Relaxed structures from a DFT study of (benzene)(1,3-cyclohexadiene)ruthenium adsorbed on α-cristobalite SiO2(101) with 4.9 single silanols per nm²

They can include metastable forms and reference structures, such as a clean host or a free molecule. Learned potentials proposed many of the starting structures, and made any amorphous part.

A slab (C12H30O64RuSi32), relaxed in r2SCAN+rVV10 with the first 40 atoms held:
139
Lattice="12.8567 0 0 -2.0524 12.6918 0 0 0 29" pbc="T T F"
H 7.08 2.814 5
H 3.353 5.987 5
H -0.375 9.16 5
H 8.755 12.333 5
H 1.73 0.184 5.474
H 10.859 3.357 5.474
H 7.132 6.53 5.474
H 3.405 9.703 5.474
O 5.86 1.102 6.332
O 2.133 4.275 6.332
O 11.262 7.448 6.332
O 7.535 10.621 6.332
Si 6.589 2.542 6.355
Si 2.862 5.715 6.355
Si -0.866 8.888 6.355
Si 8.264 12.061 6.355
Si 2.254 0.294 6.843
O 9.267 0.518 6.773
Si 11.383 3.467 6.843
O 5.539 3.691 6.773
Si 7.656 6.64 6.843
O 1.812 6.864 6.773
Si 3.929 9.813 6.843
O 10.941 10.037 6.773
O 0 2.816 6.898
O 9.129 5.989 6.898
O 5.402 9.162 6.898
O 1.675 12.335 6.898
Si 5.232 0.017 7.345
O 2.383 1.84 7.29
Si 1.505 3.19 7.345
O 11.512 5.013 7.29
Si 10.634 6.363 7.345
O 7.785 8.186 7.29
Si 6.907 9.536 7.345
O 4.058 11.358 7.29
O 7.806 2.577 7.414
O 4.078 5.75 7.414
O 0.351 8.923 7.414
O 9.48 12.096 7.414
Si 9.108 1.72 7.849
Si 5.375 4.89 7.85
Si 10.777 11.239 7.849
O 10.408 2.678 7.862
O 6.678 5.845 7.866
Si 1.651 8.066 7.855
O 2.954 9.019 7.865
O -0.772 12.189 7.864
O 5.267 0.633 8.836
O 1.558 3.842 8.816
O 10.641 6.995 8.832
O 6.926 10.163 8.83
O 8.937 1.14 9.343
O 5.156 4.301 9.338
O 10.548 10.68 9.344
O 1.462 7.507 9.363
O 0.128 2.14 10.198
Si 0.889 3.568 10.249
Si 4.631 0.387 10.295
O 9.181 5.369 10.287
Si 9.99 6.771 10.291
O 5.512 8.511 10.3
Si 6.292 9.935 10.293
O 1.791 11.664 10.292
O 3.598 1.589 10.616
O -0.151 4.757 10.577
O 9.006 7.996 10.65
O 5.281 11.145 10.633
Si 9.434 1.373 10.868
Si 5.662 4.486 10.863
Si 1.94 7.678 10.901
Si 11.086 10.871 10.858
O -0.308 10.211 10.991
O 10.908 0.758 11.106
O 7.129 3.852 11.054
O 3.418 7.066 11.12
O 9.548 2.943 11.225
Si 12.456 1.119 11.348
O 5.778 6.048 11.255
O 2.039 9.23 11.346
O -1.618 12.433 11.255
O 5.791 0.425 11.419
O 2.042 3.588 11.386
Si 8.652 4.28 11.37
O 11.174 6.744 11.397
Si 4.97 7.44 11.384
O 7.463 9.963 11.405
Si 1.205 10.617 11.378
Si -0.373 5.865 11.738
O 8.39 0.603 11.823
Si 3.355 2.713 11.754
O 4.623 3.716 11.841
O 0.904 6.858 11.84
Si 8.795 9.127 11.799
Si 5.079 12.281 11.778
O 10.068 10.118 11.855
O -0.184 1.842 12.798
O 5.268 8.105 12.84
O 1.316 11.346 12.828
O 8.721 4.889 12.871
H 0.718 1.804 13.148
O 2.994 2.001 13.173
H -0.524 4.148 13.159
O -0.652 5.106 13.152
H 9.577 5.169 13.21
H 2.832 5.457 13.218
O 4.841 11.608 13.23
H 3.385 1.135 13.341
O 8.623 8.48 13.272
H 7.777 8.05 13.435
H 5.365 10.832 13.446
H 3.248 9.352 13.54
H 4.745 7.789 13.605
H 1.583 10.802 13.58
H 5.19 5.607 14.069
C 3.027 5.511 14.281
H 0.966 8.546 14.279
C 2.984 9.23 14.582
H 0.936 5.525 14.811
C 4.355 5.637 14.761
C 1.681 8.846 15.045
C 1.949 5.54 15.19
H 5.007 9.527 15.411
Ru 3.149 7.358 15.593
C 3.959 9.332 15.619
H 0.654 10.478 16.016
C 4.6 5.724 16.152
C 1.075 9.496 16.274
H 5.613 5.825 16.521
C 2.182 5.637 16.588
H 0.232 8.89 16.612
C 3.45 9.035 16.92
C 3.514 5.735 17.056
H 1.353 5.667 17.281
C 2.131 9.623 17.379
H 4.192 8.907 17.705
H 2.276 10.673 17.666
H 3.702 5.864 18.115
H 1.804 9.103 18.282

A slab (C12H30O64RuSi32), relaxed in r2SCAN+rVV10 with the first 40 atoms held:
139
Lattice="12.8567 0 0 -2.0524 12.6918 0 0 0 29" pbc="T T F"
H 7.08 2.814 5
H 3.353 5.987 5
H -0.375 9.16 5
H 8.755 12.333 5
H 1.73 0.184 5.474
H 10.859 3.357 5.474
H 7.132 6.53 5.474
H 3.405 9.703 5.474
O 5.86 1.102 6.332
O 2.133 4.275 6.332
O 11.262 7.448 6.332
O 7.535 10.621 6.332
Si 6.589 2.542 6.355
Si 2.862 5.715 6.355
Si -0.866 8.888 6.355
Si 8.264 12.061 6.355
Si 2.254 0.294 6.843
O 9.267 0.518 6.773
Si 11.383 3.467 6.843
O 5.539 3.691 6.773
Si 7.656 6.64 6.843
O 1.812 6.864 6.773
Si 3.929 9.813 6.843
O 10.941 10.037 6.773
O 0 2.816 6.898
O 9.129 5.989 6.898
O 5.402 9.162 6.898
O 1.675 12.335 6.898
Si 5.232 0.017 7.345
O 2.383 1.84 7.29
Si 1.505 3.19 7.345
O 11.512 5.013 7.29
Si 10.634 6.363 7.345
O 7.785 8.186 7.29
Si 6.907 9.536 7.345
O 4.058 11.358 7.29
O 7.806 2.577 7.414
O 4.078 5.75 7.414
O 0.351 8.923 7.414
O 9.48 12.096 7.414
Si 1.649 8.069 7.838
Si 10.783 11.238 7.848
Si 9.104 1.717 7.853
O 10.406 2.673 7.864
Si 5.378 4.892 7.856
O 6.679 5.848 7.865
O 2.955 9.018 7.865
O -0.775 12.198 7.861
O 5.279 0.669 8.817
O 1.513 3.825 8.833
O 10.631 6.999 8.83
O 6.935 10.142 8.84
O 8.91 1.124 9.343
O 1.421 7.492 9.325
O 10.625 10.637 9.335
O 5.185 4.334 9.363
O 1.784 11.677 10.208
Si 4.612 0.405 10.253
O 0.048 2.206 10.284
Si 0.858 3.604 10.291
O 9.181 5.345 10.26
Si 9.972 6.76 10.283
O 5.488 8.507 10.314
Si 6.299 9.911 10.302
O 3.578 1.599 10.586
O 5.281 11.129 10.614
O -0.118 4.833 10.655
O 8.973 7.974 10.65
Si 1.944 7.706 10.833
Si 9.405 1.335 10.873
Si 5.665 4.511 10.902
Si -1.742 10.885 10.859
O 3.392 7.017 11.015
O 10.871 0.705 11.101
O 7.134 3.896 11.128
O -0.271 10.267 11.125
O 9.524 2.904 11.223
O 2.124 9.265 11.217
O -1.615 12.46 11.177
O 5.756 6.066 11.337
Si 1.278 10.636 11.348
O 5.763 0.42 11.389
Si 12.409 1.106 11.373
O 2.04 3.589 11.403
Si 8.683 4.273 11.376
O 11.137 6.754 11.4
Si 4.91 7.442 11.385
O 7.452 9.931 11.43
Si 3.352 2.708 11.739
Si 5.038 12.257 11.749
O 8.353 0.568 11.839
O 4.619 3.707 11.844
Si -0.366 5.974 11.782
O 0.888 6.995 11.821
Si 8.811 9.117 11.801
O 10.056 10.145 11.816
O 5.027 8.161 12.837
O 1.53 11.312 12.814
O 12.581 1.684 12.877
O 8.866 4.903 12.86
H 2.855 5.597 13.089
H 2.452 11.31 13.111
H 0.628 1.777 13.2
O 3.028 1.968 13.157
H 9.761 4.981 13.211
O -0.646 5.345 13.249
O 4.675 11.536 13.168
H 3.334 1.058 13.257
O 8.744 8.497 13.287
H 5.105 10.691 13.346
H 8.217 7.71 13.451
H 4.886 7.622 13.637
H 0.104 5.131 13.812
H 6.814 6.455 13.837
H 2.635 7.969 13.886
C 2.584 5.807 14.114
H 6.261 4.279 14.199
C 2.447 7.15 14.57
H 2.493 3.723 14.711
C 6.84 6.247 14.911
C 2.344 4.749 15.028
C 6.556 4.759 15.137
H 7.847 6.508 15.265
H 5.836 8.161 15.377
H 7.458 4.234 15.475
C 5.811 7.102 15.632
Ru 3.895 6.069 15.879
C 2.089 7.435 15.902
C 5.442 4.589 16.145
H 2.012 8.462 16.233
H 5.103 3.564 16.282
C 1.994 5.026 16.372
C 1.919 6.37 16.822
C 5.529 6.821 17.01
H 1.861 4.211 17.071
C 5.353 5.439 17.294
H 5.388 7.585 17.767
H 1.693 6.582 17.859
H 5.043 5.096 18.275

A slab (C12H30O64RuSi32), relaxed in r2SCAN+rVV10 with the first 40 atoms held:
139
Lattice="12.8567 0 0 -2.0524 12.6918 0 0 0 29" pbc="T T F"
H 7.08 2.814 5
H 3.353 5.987 5
H -0.375 9.16 5
H 8.755 12.333 5
H 1.73 0.184 5.474
H 10.859 3.357 5.474
H 7.132 6.53 5.474
H 3.405 9.703 5.474
O 5.86 1.102 6.332
O 2.133 4.275 6.332
O 11.262 7.448 6.332
O 7.535 10.621 6.332
Si 6.589 2.542 6.355
Si 2.862 5.715 6.355
Si -0.866 8.888 6.355
Si 8.264 12.061 6.355
Si 2.254 0.294 6.843
O 9.267 0.518 6.773
Si 11.383 3.467 6.843
O 5.539 3.691 6.773
Si 7.656 6.64 6.843
O 1.812 6.864 6.773
Si 3.929 9.813 6.843
O 10.941 10.037 6.773
O 0 2.816 6.898
O 9.129 5.989 6.898
O 5.402 9.162 6.898
O 1.675 12.335 6.898
Si 5.232 0.017 7.345
O 2.383 1.84 7.29
Si 1.505 3.19 7.345
O 11.512 5.013 7.29
Si 10.634 6.363 7.345
O 7.785 8.186 7.29
Si 6.907 9.536 7.345
O 4.058 11.358 7.29
O 7.806 2.577 7.414
O 4.078 5.75 7.414
O 0.351 8.923 7.414
O 9.48 12.096 7.414
Si 9.108 1.72 7.849
Si 5.375 4.891 7.85
Si 10.777 11.239 7.849
O 10.408 2.678 7.862
O 6.679 5.845 7.866
Si 1.65 8.066 7.854
O 2.954 9.019 7.866
O -0.772 12.188 7.864
O 5.267 0.631 8.837
O 1.558 3.841 8.816
O 10.641 6.994 8.833
O 6.928 10.162 8.831
O 8.935 1.14 9.344
O 5.156 4.305 9.34
O 10.546 10.679 9.344
O 1.458 7.506 9.361
O 0.131 2.133 10.195
Si 0.89 3.562 10.249
Si 4.634 0.382 10.296
O 9.187 5.361 10.285
Si 9.993 6.764 10.292
O 5.518 8.503 10.297
Si 6.296 9.927 10.293
O 1.796 11.658 10.29
O 3.599 1.581 10.62
O -0.152 4.748 10.58
O 5.281 11.135 10.634
O 9.006 7.987 10.655
Si 9.433 1.367 10.869
Si 5.662 4.485 10.866
Si 1.939 7.673 10.898
Si 11.087 10.868 10.857
O -0.306 10.207 10.985
O 10.909 0.754 11.102
O 7.131 3.852 11.052
O 3.418 7.059 11.11
O 9.547 2.936 11.232
Si 12.456 1.114 11.346
O 5.777 6.045 11.268
O 2.038 9.224 11.346
O -1.617 12.428 11.258
O 5.795 0.418 11.419
O 2.044 3.582 11.384
Si 8.654 4.277 11.37
O 11.177 6.738 11.397
Si 4.967 7.438 11.383
O 7.465 9.955 11.405
Si 1.206 10.611 11.376
Si -0.37 5.858 11.739
O 8.392 0.594 11.823
Si 3.357 2.708 11.755
O 4.625 3.709 11.84
O 0.907 6.85 11.838
Si 8.798 9.121 11.801
Si 5.081 12.27 11.78
O 10.071 10.112 11.854
O -0.186 1.841 12.794
O 5.251 8.115 12.836
O 1.315 11.339 12.826
O 8.722 4.891 12.87
H 0.714 1.801 13.148
O 2.995 1.998 13.175
H -0.527 4.141 13.156
O -0.645 5.101 13.155
H 9.579 5.166 13.21
H 2.769 5.42 13.226
O 4.847 11.593 13.23
H 3.386 1.133 13.344
O 8.632 8.478 13.276
H 7.793 8.036 13.442
H 5.33 10.784 13.418
H 3.22 9.332 13.545
H 4.731 7.793 13.6
H 1.571 10.791 13.579
H 5.152 5.611 13.991
H 0.945 8.465 14.23
C 3.001 5.476 14.282
C 2.938 9.198 14.581
C 4.343 5.627 14.713
H 0.93 5.44 14.887
C 1.635 8.777 15.014
C 1.956 5.477 15.23
H 4.933 9.545 15.455
Ru 3.129 7.324 15.585
C 3.887 9.32 15.639
H 0.551 10.381 15.969
C 4.638 5.72 16.094
C 0.987 9.406 16.231
H 5.661 5.839 16.425
H 0.149 8.781 16.546
C 2.237 5.585 16.616
C 3.358 9.002 16.927
C 3.585 5.716 17.035
H 1.434 5.599 17.339
C 2.013 9.55 17.361
H 4.086 8.889 17.727
H 2.122 10.6 17.663
H 3.808 5.854 18.086
H 1.68 9.01 18.251

A slab (C12H30O64RuSi32), relaxed in r2SCAN+rVV10 with the first 40 atoms held:
139
Lattice="12.8567 0 0 -2.0524 12.6918 0 0 0 29" pbc="T T F"
H 7.08 2.814 5
H 3.353 5.987 5
H -0.375 9.16 5
H 8.755 12.333 5
H 1.73 0.184 5.474
H 10.859 3.357 5.474
H 7.132 6.53 5.474
H 3.405 9.703 5.474
O 5.86 1.102 6.332
O 2.133 4.275 6.332
O 11.262 7.448 6.332
O 7.535 10.621 6.332
Si 6.589 2.542 6.355
Si 2.862 5.715 6.355
Si -0.866 8.888 6.355
Si 8.264 12.061 6.355
Si 2.254 0.294 6.843
O 9.267 0.518 6.773
Si 11.383 3.467 6.843
O 5.539 3.691 6.773
Si 7.656 6.64 6.843
O 1.812 6.864 6.773
Si 3.929 9.813 6.843
O 10.941 10.037 6.773
O 0 2.816 6.898
O 9.129 5.989 6.898
O 5.402 9.162 6.898
O 1.675 12.335 6.898
Si 5.232 0.017 7.345
O 2.383 1.84 7.29
Si 1.505 3.19 7.345
O 11.512 5.013 7.29
Si 10.634 6.363 7.345
O 7.785 8.186 7.29
Si 6.907 9.536 7.345
O 4.058 11.358 7.29
O 7.806 2.577 7.414
O 4.078 5.75 7.414
O 0.351 8.923 7.414
O 9.48 12.096 7.414
Si 5.373 4.893 7.846
Si 9.105 1.719 7.855
O 10.407 2.674 7.865
O 6.681 5.842 7.866
Si 1.653 8.066 7.85
O 2.953 9.024 7.862
Si 10.779 11.237 7.854
O -0.775 12.192 7.863
O 5.264 0.658 8.825
O 1.504 3.831 8.826
O 10.668 6.976 8.836
O 6.942 10.174 8.824
O 5.129 4.321 9.335
O 1.485 7.495 9.35
O 8.914 1.156 9.36
O 10.586 10.657 9.351
O 5.509 8.482 10.23
O 1.731 11.692 10.218
Si 4.583 0.407 10.26
O 0.06 2.171 10.254
Si 0.844 3.59 10.277
O 9.181 5.342 10.267
Si 10.009 6.737 10.287
Si 6.277 9.908 10.263
O 3.575 1.616 10.601
O -0.164 4.796 10.642
O 9.001 7.964 10.596
O 5.244 11.105 10.594
Si 9.373 1.357 10.902
Si 5.633 4.503 10.858
Si 1.954 7.723 10.884
Si 11.06 10.869 10.887
O 7.095 3.846 11.026
O 3.424 7.11 11.149
O -0.321 10.263 11.127
O 10.847 0.759 11.155
O 2.079 9.293 11.248
O 9.459 2.919 11.309
O 5.785 6.059 11.268
O -1.688 12.436 11.252
O 5.741 0.399 11.396
Si 12.399 1.126 11.389
O 2.021 3.597 11.386
Si 8.613 4.296 11.364
O 11.151 6.736 11.427
Si 4.978 7.455 11.375
O 7.43 9.934 11.397
Si 1.222 10.654 11.361
Si 8.757 9.073 11.749
Si 5.014 12.226 11.737
O 8.323 0.546 11.835
Si 3.329 2.731 11.752
O 4.601 3.73 11.836
Si -0.346 5.926 11.799
O 0.887 6.971 11.823
O 10.016 10.083 11.842
O 8.758 5.056 12.791
O 5.234 8.144 12.834
O 1.442 11.352 12.821
O -0.25 1.786 12.857
H 6.154 8.128 13.137
H 0.657 1.87 13.18
O 2.993 2.007 13.169
H 6.443 2.345 13.22
O 8.407 8.328 13.156
H 2.337 11.283 13.179
O 4.687 11.492 13.158
H 3.33 1.115 13.31
O -0.422 5.284 13.276
H 8.787 7.45 13.285
H 5.016 10.593 13.271
H 12.042 4.416 13.404
H 10.276 3.015 13.573
H 8.576 4.532 13.601
H 6.334 4.733 13.968
C 6.465 2.584 14.275
H 9.708 0.793 14.556
C 10.16 2.882 14.641
C 6.432 3.937 14.698
H 6.705 0.532 14.905
C 6.599 1.558 15.233
C 9.899 1.614 15.244
H 10.255 5.006 15.223
Ru 8.255 2.971 15.61
C 10.143 3.979 15.554
C 6.463 4.251 16.078
H 11.623 0.914 16.31
H 6.443 5.284 16.401
C 10.594 1.226 16.532
C 6.632 1.862 16.623
C 9.868 3.593 16.903
H 10.095 0.353 16.959
C 6.569 3.213 17.032
H 6.741 1.072 17.353
C 10.572 2.399 17.518
H 9.653 4.404 17.596
H 11.591 2.684 17.814
H 6.65 3.459 18.083
H 10.055 2.119 18.439
